Relaxed structures: Pnma Mg2SiO4(010) on Ia-3 Sc2O3(100)

2 cells of Mg2SiO4(010) on 1 of Sc2O3(100), with [001] along [001]; the film is strained by +3.8% and −2.7% in the plane and +0.0% along its normal. The learned potential PET-MAD placed the film on the substrate, for up to three pairs of terminations. DFT then relaxed up to 6 Å on each side of the interface, with the rest of the substrate held and the rest of the film rigid, and the same atoms of each slab alone.

The strained slab of Pnma Mg2SiO4(010) alone (56 Mg, 112 O and 28 Si atoms), relaxed in r2SCAN+rVV10:
196
Lattice="9.8413 0 0 0 9.8413 0 0 0 33.6" pbc="T T F"
O 2.426 7.073 6.541
O 7.347 7.071 6.541
Mg 3.462 8.919 6.671
Mg 8.383 8.918 6.671
O 3.263 1.081 6.791
O 8.183 1.081 6.79
O 2.962 3.849 7.601
O 7.883 3.848 7.602
Si 3.622 2.353 7.785
Si 8.543 2.352 7.785
O 4.846 7.565 7.762
O 9.767 7.565 7.762
O 0.305 2.447 7.937
O 5.226 2.447 7.937
Mg 3.649 5.659 7.9
Mg 8.569 5.658 7.9
Si 1.567 7.475 7.851
Si 6.488 7.474 7.851
O 2.2 8.959 8.155
O 7.121 8.958 8.155
Mg 1.396 0.873 8.259
Mg 6.317 0.872 8.258
Mg 1.446 3.56 9.138
Mg 6.366 3.56 9.138
O 2.279 6.641 9.095
O 7.2 6.641 9.095
O 2.778 1.92 9.193
O 7.699 1.92 9.193
Mg 3.699 8.295 9.444
Mg 8.62 8.295 9.444
O 4.85 5.102 9.524
O 9.771 5.102 9.524
O 0.139 0.11 9.618
O 5.06 0.11 9.618
O 0 2.899 10.842
O 4.921 2.899 10.842
O 2.518 4.349 10.804
O 7.439 4.348 10.804
Si 4.155 4.351 10.821
Si 9.075 4.351 10.821
Mg 3.739 1.279 10.855
Mg 8.659 1.279 10.856
Mg 1.341 6.119 10.88
Mg 6.262 6.119 10.88
O 0.169 7.765 10.859
O 5.089 7.765 10.859
Si 0.913 9.247 10.882
O 2.54 9.209 10.883
Si 5.833 9.247 10.882
O 7.461 9.209 10.883
O 0.195 0.118 12.16
O 5.115 0.118 12.16
O 4.843 5.05 12.157
O 9.764 5.05 12.157
Mg 1.297 3.429 12.345
Mg 6.218 3.429 12.345
Mg 3.758 8.348 12.345
Mg 8.679 8.348 12.345
O 2.67 1.804 12.533
O 7.59 1.804 12.533
O 2.397 6.736 12.531
O 7.317 6.736 12.531
Mg 1.24 0.714 13.829
Mg 6.16 0.714 13.829
Si 3.396 2.502 13.83
Si 8.317 2.502 13.83
O 0.105 2.557 13.829
O 5.025 2.557 13.829
O 2.636 3.975 13.83
O 7.557 3.975 13.83
Mg 3.809 5.624 13.83
Mg 8.73 5.624 13.83
O 0.026 7.44 13.83
Si 1.655 7.421 13.83
O 4.946 7.44 13.83
Si 6.576 7.421 13.83
O 2.388 8.905 13.831
O 7.309 8.905 13.831
O 2.671 1.807 15.129
O 7.591 1.807 15.129
O 2.397 6.736 15.129
O 7.317 6.736 15.129
Mg 1.298 3.429 15.315
Mg 6.218 3.429 15.315
Mg 3.758 8.349 15.314
Mg 8.678 8.349 15.314
O 0.196 0.12 15.5
O 5.117 0.12 15.5
O 4.843 5.047 15.501
O 9.764 5.047 15.501
Mg 3.705 1.229 16.801
Mg 8.626 1.229 16.801
O 4.878 2.878 16.801
O 9.799 2.878 16.801
O 2.489 4.297 16.8
O 7.41 4.297 16.8
Si 4.118 4.35 16.799
Si 9.039 4.35 16.799
Mg 1.354 6.143 16.8
Mg 6.275 6.143 16.8
O 0.204 7.791 16.799
O 5.125 7.791 16.799
Si 0.937 9.276 16.799
O 2.567 9.254 16.799
Si 5.858 9.276 16.799
O 7.487 9.254 16.799
O 0.195 0.118 18.099
O 5.115 0.118 18.099
O 4.843 5.05 18.096
O 9.764 5.05 18.096
Mg 1.297 3.429 18.284
Mg 6.218 3.429 18.284
Mg 3.758 8.348 18.284
Mg 8.679 8.348 18.284
O 2.67 1.804 18.472
O 7.59 1.804 18.472
O 2.397 6.736 18.47
O 7.317 6.736 18.47
Mg 1.24 0.714 19.768
Mg 6.16 0.714 19.768
Si 3.396 2.502 19.769
Si 8.317 2.502 19.769
O 0.105 2.557 19.768
O 5.025 2.557 19.768
O 2.636 3.975 19.769
O 7.557 3.975 19.769
Mg 3.809 5.624 19.769
Mg 8.73 5.624 19.769
O 0.026 7.44 19.769
Si 1.655 7.421 19.769
O 4.946 7.44 19.769
Si 6.576 7.421 19.769
O 2.388 8.905 19.77
O 7.309 8.905 19.77
O 2.671 1.807 21.068
O 7.591 1.807 21.068
O 2.397 6.736 21.068
O 7.317 6.736 21.068
Mg 1.298 3.429 21.254
Mg 6.218 3.429 21.254
Mg 3.758 8.349 21.253
Mg 8.678 8.349 21.253
O 0.196 0.12 21.439
O 5.117 0.12 21.439
O 4.843 5.047 21.44
O 9.764 5.047 21.44
O 4.916 2.897 22.748
O 9.837 2.897 22.748
Mg 1.341 6.115 22.729
Mg 6.261 6.115 22.729
O 0.172 7.767 22.733
O 5.093 7.767 22.733
Si 0.917 9.248 22.715
O 2.542 9.207 22.705
Si 5.838 9.248 22.715
O 7.462 9.207 22.705
Mg 3.739 1.279 22.75
Mg 8.66 1.279 22.75
O 2.516 4.348 22.788
Si 4.151 4.348 22.775
O 7.437 4.348 22.788
Si 9.071 4.348 22.775
O 0.141 0.112 23.973
O 5.062 0.112 23.973
O 4.849 5.098 24.069
O 9.77 5.098 24.069
Mg 3.698 8.295 24.153
Mg 8.619 8.295 24.153
O 2.779 1.916 24.4
O 7.7 1.916 24.4
Mg 1.449 3.558 24.463
Mg 6.37 3.558 24.463
O 2.277 6.639 24.497
O 7.197 6.639 24.497
Mg 1.4 0.867 25.339
Mg 6.321 0.867 25.339
O 2.196 8.957 25.439
O 7.117 8.957 25.439
O 0.307 2.443 25.659
O 5.228 2.443 25.659
Mg 3.649 5.658 25.695
Mg 8.57 5.658 25.695
Si 1.562 7.473 25.744
Si 6.483 7.473 25.744
Si 3.626 2.348 25.81
Si 8.547 2.348 25.81
O 4.841 7.556 25.828
O 9.761 7.556 25.828
O 2.967 3.843 25.986
O 7.888 3.843 25.986
O 3.263 1.076 26.797
O 8.183 1.076 26.797
Mg 3.454 8.909 26.926
Mg 8.374 8.909 26.926
O 2.427 7.065 27.047
O 7.348 7.065 27.047

The interface (56 Mg, 208 O, 64 Sc and 28 Si atoms), relaxed in r2SCAN+rVV10:
356
Lattice="9.8413 0 0 0 9.8413 0 0 0 56" pbc="T T F"
O 6.272 3.726 6.883
O 8.486 6.121 6.881
Sc 5.436 2.523 8.041
Sc 7.379 4.925 7.998
Sc 9.33 7.316 8.046
Sc 2.461 0.001 8.451
O 3.631 1.706 8.73
O 1.294 8.139 8.728
O 6.395 1.089 9.031
O 8.736 3.509 9.037
O 6.023 6.335 9.036
O 8.369 8.752 9.032
O 1.22 0.989 9.537
O 3.703 8.853 9.538
O 6.046 3.674 9.554
O 8.712 6.167 9.553
Sc 7.507 2.391 10.204
Sc 7.256 7.45 10.205
Sc 5.036 0.363 10.309
Sc 9.727 9.479 10.311
Sc 2.496 2.328 10.403
Sc 9.573 4.614 10.424
Sc 5.191 5.227 10.425
Sc 2.428 7.515 10.405
O 3.816 3.744 11.23
O 1.106 6.099 11.229
O 8.817 1.152 11.288
O 5.946 8.691 11.289
O 1.144 3.413 11.539
O 3.778 6.429 11.54
O 3.425 1.072 11.61
O 1.496 8.77 11.611
O 6.117 1.499 11.739
O 8.262 3.804 11.691
O 6.502 6.04 11.69
O 8.647 8.345 11.738
Sc 7.38 0 12.442
Sc 2.46 4.919 12.356
Sc 9.483 2.446 12.773
Sc 4.604 2.463 12.767
Sc 0.318 7.379 12.768
Sc 5.28 7.397 12.772
Sc 2.46 0 13.142
Sc 7.38 4.921 13.174
O 1.17 1.522 13.832
O 6.091 3.399 13.832
O 8.671 6.442 13.832
O 3.75 8.32 13.832
O 8.32 1.066 13.937
O 3.399 3.855 13.937
O 1.522 5.987 13.937
O 6.442 8.775 13.937
O 3.855 1.17 14.288
O 8.775 3.75 14.288
O 5.987 6.091 14.288
O 1.066 8.671 14.288
Sc 0 0.351 15.227
Sc 2.46 2.46 15.227
Sc 7.381 2.46 15.227
Sc 4.921 4.57 15.227
Sc 0 5.272 15.227
Sc 2.46 7.381 15.227
Sc 7.381 7.381 15.227
Sc 4.921 9.49 15.227
O 5.987 1.17 16.166
O 1.066 3.75 16.166
O 3.855 6.091 16.166
O 8.775 8.671 16.166
O 1.522 1.066 16.517
O 6.442 3.855 16.517
O 8.32 5.987 16.517
O 3.399 8.775 16.517
O 8.671 1.522 16.621
O 3.75 3.399 16.621
O 1.17 6.442 16.621
O 6.091 8.32 16.621
Sc 7.381 0 17.336
Sc 2.46 4.921 17.336
Sc 0.351 2.46 17.687
Sc 5.272 2.46 17.687
Sc 4.57 7.381 17.687
Sc 9.49 7.381 17.687
Sc 2.46 0 18.038
Sc 7.381 4.921 18.038
O 3.75 1.522 18.753
O 8.671 3.399 18.753
O 6.091 6.442 18.753
O 1.17 8.32 18.753
O 6.442 1.066 18.857
O 1.522 3.855 18.857
O 3.399 5.987 18.857
O 8.32 8.775 18.857
O 1.066 1.17 19.209
O 5.987 3.75 19.209
O 8.775 6.091 19.209
O 3.855 8.671 19.209
Sc 4.921 0.351 20.147
Sc 2.46 2.46 20.147
Sc 7.381 2.46 20.147
Sc 0 4.57 20.147
Sc 4.921 5.272 20.147
Sc 2.46 7.381 20.147
Sc 7.381 7.381 20.147
Sc 0 9.49 20.147
O 8.775 1.17 21.086
O 3.855 3.75 21.086
O 1.066 6.091 21.086
O 5.987 8.671 21.086
O 3.399 1.066 21.437
O 8.32 3.855 21.437
O 6.442 5.987 21.437
O 1.522 8.775 21.437
O 6.091 1.522 21.542
O 1.17 3.399 21.542
O 3.75 6.442 21.542
O 8.671 8.32 21.542
Sc 7.395 0.011 22.218
Sc 2.437 4.934 22.253
Sc 4.573 2.465 22.6
Sc 9.518 2.454 22.645
Sc 0.348 7.376 22.616
Sc 5.246 7.389 22.569
Sc 2.424 0.029 22.918
Sc 7.418 4.898 23.009
O 3.704 8.371 23.571
O 1.201 1.537 23.677
O 3.402 3.847 23.745
O 1.541 6.046 23.726
O 6.433 8.793 23.685
O 8.321 1.035 23.81
O 6.102 3.408 23.833
O 8.695 6.402 23.804
O 3.892 1.194 24.073
O 6.044 6.109 24.084
O 0.949 8.727 24.096
O 8.794 3.686 24.172
Sc 4.796 4.686 24.886
Sc 7.353 7.556 24.921
Sc 2.355 7.544 25.042
Sc 4.86 9.488 24.999
Sc 7.349 2.244 25.084
Sc 2.499 2.308 25.117
Sc 0.077 5.229 25.111
Sc 9.808 0.318 25.231
O 3.827 6.282 25.746
O 1.429 3.863 25.814
O 6.087 0.945 25.962
O 8.528 8.75 26.078
O 5.984 8.146 26.245
O 3.366 8.897 26.246
O 1.281 1.318 26.312
O 1.216 6.48 26.39
O 8.507 1.574 26.626
O 4.206 3.817 26.595
O 9.058 4.783 26.937
Sc 2.661 5.136 26.901
Sc 0.145 2.881 27.108
Sc 7.166 9.671 27.206
Sc 4.379 7.662 27.385
Mg 0.128 6.179 28.021
Mg 4.889 4.479 28.41
O 3.615 6.1 28.414
O 1.317 3.007 28.718
O 5.898 8.175 28.734
O 6.166 3.038 28.797
O 0.705 7.819 28.782
O 1.266 5.366 29.725
O 6.285 5.377 29.787
O 0.755 0.453 29.941
O 3.611 3.821 29.919
Si 1.974 3.888 29.909
Si 6.959 3.854 29.949
Si 0.157 8.785 29.942
O 3.545 8.775 29.86
O 8.358 8.778 29.942
O 5.801 0.537 30.006
O 8.568 3.791 29.981
Mg 2.384 7.061 29.959
Si 5.144 8.906 30.004
Mg 4.864 2.186 30.216
Mg 7.151 7.141 30.175
Mg 9.769 2.155 30.274
O 1.26 3.317 31.278
O 6.167 3.336 31.328
Mg 9.696 4.881 31.346
O 0.969 8.163 31.272
O 5.856 8.184 31.308
Mg 2.291 9.779 31.272
Mg 4.802 4.899 31.4
Mg 7.258 9.817 31.36
O 3.419 6.439 31.629
O 8.338 6.44 31.632
O 3.644 1.54 31.655
O 8.556 1.549 31.694
O 1.108 0.832 32.912
Si 4.389 0.823 32.939
O 6.021 0.818 32.926
O 3.443 4.28 32.923
O 8.365 4.28 32.932
O 1.053 5.726 32.899
Si 7.61 5.746 32.941
Si 2.683 5.751 32.928
O 5.979 5.751 32.909
Mg 9.777 7.569 32.915
O 3.637 9.198 32.914
O 8.574 9.192 32.933
Si 9.323 0.821 32.955
Mg 2.269 2.64 32.956
Mg 7.185 2.644 32.964
Mg 4.809 7.569 32.953
O 3.678 1.537 34.234
O 8.598 1.537 34.234
O 3.405 6.446 34.237
O 8.326 6.446 34.237
Mg 4.763 4.835 34.423
Mg 9.683 4.835 34.423
Mg 2.303 9.758 34.422
Mg 7.223 9.758 34.422
O 1.203 3.223 34.608
O 6.124 3.223 34.608
O 0.93 8.133 34.61
O 5.851 8.133 34.61
O 0.964 0.462 35.907
O 5.885 0.462 35.907
Mg 4.712 2.111 35.907
Mg 9.632 2.111 35.907
Si 1.945 3.908 35.907
O 3.574 3.927 35.907
Si 6.865 3.908 35.907
O 8.495 3.927 35.907
O 1.212 5.392 35.908
O 6.133 5.392 35.908
Mg 2.36 7.042 35.906
Mg 7.281 7.042 35.906
Si 0.204 8.83 35.907
Si 5.124 8.83 35.907
O 3.495 8.885 35.906
O 8.416 8.885 35.906
O 1.203 3.223 37.206
O 6.124 3.223 37.206
O 0.929 8.136 37.206
O 5.85 8.136 37.206
Mg 4.763 4.836 37.391
Mg 9.684 4.836 37.391
Mg 2.302 9.757 37.392
Mg 7.223 9.757 37.392
O 3.677 1.534 37.578
O 8.598 1.534 37.578
O 3.404 6.449 37.577
O 8.325 6.449 37.577
O 1.111 0.785 38.877
Si 4.402 0.838 38.876
O 6.031 0.785 38.877
Si 9.323 0.838 38.876
Mg 2.246 2.63 38.877
Mg 7.166 2.63 38.877
O 3.396 4.279 38.876
O 8.316 4.279 38.876
O 1.033 5.741 38.876
O 5.954 5.741 38.876
Si 2.662 5.763 38.876
Si 7.583 5.763 38.876
Mg 4.816 7.557 38.878
Mg 9.736 7.557 38.878
O 3.642 9.206 38.878
O 8.563 9.206 38.878
O 3.678 1.537 40.173
O 8.598 1.537 40.173
O 3.405 6.446 40.176
O 8.326 6.446 40.176
Mg 4.763 4.835 40.362
Mg 9.683 4.835 40.362
Mg 2.303 9.758 40.361
Mg 7.223 9.758 40.361
O 1.203 3.223 40.547
O 6.124 3.223 40.547
O 0.93 8.133 40.549
O 5.851 8.133 40.549
O 0.964 0.462 41.846
O 5.885 0.462 41.846
Mg 4.712 2.111 41.846
Mg 9.632 2.111 41.846
Si 1.945 3.908 41.846
O 3.574 3.927 41.846
Si 6.865 3.908 41.846
O 8.495 3.927 41.846
O 1.212 5.392 41.847
O 6.133 5.392 41.847
Mg 2.36 7.042 41.845
Mg 7.281 7.042 41.845
Si 0.204 8.83 41.846
Si 5.124 8.83 41.846
O 3.495 8.885 41.845
O 8.416 8.885 41.845
O 1.203 3.223 43.145
O 6.124 3.223 43.145
O 0.929 8.136 43.145
O 5.85 8.136 43.145
Mg 4.763 4.836 43.33
Mg 9.684 4.836 43.33
Mg 2.302 9.757 43.331
Mg 7.223 9.757 43.331
O 3.677 1.534 43.517
O 8.598 1.534 43.517
O 3.404 6.449 43.516
O 8.325 6.449 43.516
Mg 2.259 2.603 44.806
Mg 7.18 2.603 44.806
O 3.428 4.254 44.81
O 8.348 4.254 44.81
O 1.058 5.694 44.782
Si 2.683 5.736 44.792
O 5.979 5.694 44.782
Si 7.604 5.736 44.792
Mg 4.782 7.607 44.827
Mg 9.702 7.607 44.827
O 3.604 9.226 44.825
O 8.525 9.226 44.825
O 1.084 0.835 44.865
Si 4.37 0.835 44.852
O 6.005 0.835 44.865
Si 9.291 0.835 44.852
O 3.672 1.585 46.146
O 8.592 1.585 46.146
O 3.459 6.44 46.05
O 8.379 6.44 46.05
Mg 4.823 4.782 46.23
Mg 9.743 4.782 46.23
Mg 2.151 0.046 46.54
Mg 7.071 0.046 46.54
O 0.821 8.245 46.477
O 5.741 8.245 46.477
O 1.323 3.126 46.574
O 6.244 3.126 46.574
Mg 2.2 7.195 47.416
Mg 7.121 7.195 47.416
O 1.404 5.444 47.517
O 6.325 5.444 47.517
O 3.293 8.772 47.736
O 8.213 8.772 47.736
Mg 4.871 2.145 47.772
Mg 9.792 2.145 47.772
Si 2.038 3.96 47.821
Si 6.959 3.96 47.821
O 3.68 4.043 47.906
O 8.601 4.043 47.906
Si 4.894 8.677 47.887
Si 9.815 8.677 47.887
O 0.632 0.331 48.063
O 5.553 0.331 48.063
O 0.337 7.404 48.874
O 5.258 7.404 48.874
Mg 0.146 5.396 49.003
Mg 5.067 5.396 49.003
O 1.173 3.552 49.124
O 6.094 3.552 49.124
